Relaxed surfaces of ON2Ti6 (Pnnm)

Miller indices refer to the conventional cell with roughly a = 4.8 Å, b = 5.1 Å, c = 9.0 Å. A slab's termination, or an adsorbate's site, needn't be the most stable one. Unless it was free, the lattice is the bulk crystal's, which may come from another functional.

A (102) slab (32 N, 16 O and 96 Ti atoms), relaxed in r2SCAN:
144
Lattice="10.0476 0 0 0 13.2517 0 0 0 27.9147" pbc="T T F"
O 2.242 1.325 7.489
Ti 1.655 3.123 7.777
Ti 6.527 3.113 7.834
Ti 4.083 9.946 7.788
Ti 9.084 9.964 7.772
N 0.159 11.578 7.998
N 5.18 11.59 8.006
Ti 0.97 0.151 8.317
Ti 3.414 7.117 8.292
Ti 8.446 7.127 8.301
Ti 6.061 0.133 8.396
N 2.46 8.865 8.385
N 7.481 8.872 8.385
Ti 4.207 4.315 8.84
Ti 9.211 4.319 8.797
O 0.028 6.145 8.942
O 5.052 6.154 8.942
Ti 1.601 10.637 8.947
Ti 6.63 10.65 8.951
Ti 3.464 1.51 9.105
Ti 8.479 1.541 9.218
Ti 5.892 7.989 9.341
Ti 0.88 7.981 9.354
N 2.531 3.303 9.508
N 7.553 3.331 9.492
Ti 4.09 11.912 9.728
Ti 9.097 11.924 9.706
Ti 1.65 5.182 9.811
Ti 6.685 5.192 9.809
N 5.011 0.51 10.061
N 10.042 0.497 10.057
Ti 3.462 9.132 10.33
Ti 8.496 9.129 10.327
Ti 0.923 2.329 10.422
Ti 5.972 2.326 10.389
O 2.504 10.961 10.74
O 7.533 10.958 10.741
Ti 4.075 6.363 10.867
Ti 9.104 6.365 10.867
Ti 1.55 12.787 11.037
Ti 6.558 12.775 11.05
N 0.02 8.17 11.228
N 5.038 8.172 11.222
Ti 3.405 3.55 11.354
Ti 8.437 3.559 11.353
Ti 0.92 9.967 11.626
Ti 5.937 9.969 11.628
N 2.495 5.372 11.728
N 7.521 5.384 11.728
Ti 4.071 0.738 11.91
Ti 9.101 0.744 11.906
Ti 1.578 7.182 12.112
Ti 6.601 7.192 12.107
O 5.009 2.567 12.264
O 10.041 2.571 12.27
Ti 3.47 11.206 12.533
Ti 8.494 11.206 12.532
Ti 0.933 4.396 12.63
Ti 5.956 4.391 12.614
N 2.517 13.018 12.865
N 7.544 13.02 12.864
Ti 4.101 8.413 13.056
Ti 9.123 8.413 13.054
Ti 1.582 1.566 13.224
Ti 6.604 1.566 13.216
N 0.003 10.223 13.451
N 5.024 10.226 13.455
Ti 3.458 5.596 13.562
Ti 8.478 5.595 13.559
Ti 0.956 12.026 13.791
Ti 5.977 12.033 13.795
O 2.513 7.415 13.959
O 7.534 7.417 13.955
Ti 4.07 2.798 14.119
Ti 9.091 2.805 14.124
Ti 1.57 9.237 14.355
Ti 6.59 9.236 14.353
N 5.023 4.605 14.459
N 10.045 4.609 14.463
Ti 3.444 0.014 14.699
Ti 8.465 0.014 14.691
Ti 0.924 6.418 14.86
Ti 5.947 6.419 14.859
N 7.53 1.813 15.05
N 2.504 1.812 15.051
Ti 4.092 10.441 15.301
Ti 9.114 10.435 15.284
Ti 1.553 3.626 15.383
Ti 6.578 3.625 15.382
O 0.007 12.261 15.645
O 5.039 12.265 15.651
Ti 3.446 7.639 15.808
Ti 8.469 7.65 15.802
Ti 0.947 0.836 16.008
Ti 5.976 0.842 16.005
N 2.527 9.448 16.186
N 7.552 9.459 16.187
Ti 4.11 4.862 16.287
Ti 9.128 4.865 16.289
Ti 1.611 11.272 16.562
Ti 6.643 11.281 16.56
N 5.01 6.659 16.693
N 10.028 6.661 16.687
Ti 8.497 2.044 16.878
Ti 3.489 2.057 16.865
Ti 0.944 8.467 17.048
Ti 5.972 8.468 17.048
O 2.515 3.874 17.173
O 7.543 3.87 17.175
Ti 4.075 12.506 17.525
Ti 9.125 12.503 17.492
Ti 1.552 5.703 17.588
Ti 6.585 5.699 17.585
N 0.006 1.083 17.857
N 5.037 1.07 17.854
Ti 3.363 9.639 18.105
Ti 8.397 9.65 18.103
Ti 0.95 2.907 18.208
Ti 5.958 2.92 18.186
N 2.495 11.5 18.422
N 7.516 11.528 18.407
Ti 4.155 6.842 18.574
Ti 9.167 6.851 18.56
Ti 1.569 0.038 18.697
Ti 6.584 0.07 18.81
Ti 3.418 4.182 18.964
Ti 8.446 4.195 18.967
O 4.996 8.678 18.972
O 10.019 8.687 18.973
Ti 0.836 10.513 19.117
Ti 5.84 10.517 19.075
Ti 3.986 1.447 19.519
N 2.567 5.959 19.53
N 7.588 5.966 19.53
Ti 9.077 1.428 19.598
Ti 1.601 7.704 19.614
Ti 6.634 7.714 19.622
N 4.867 3.242 19.909
N 9.888 3.254 19.917
Ti 0.963 4.868 20.142
Ti 5.965 4.886 20.126
Ti 3.521 11.718 20.081
Ti 8.392 11.709 20.138
O 7.806 0.255 20.425
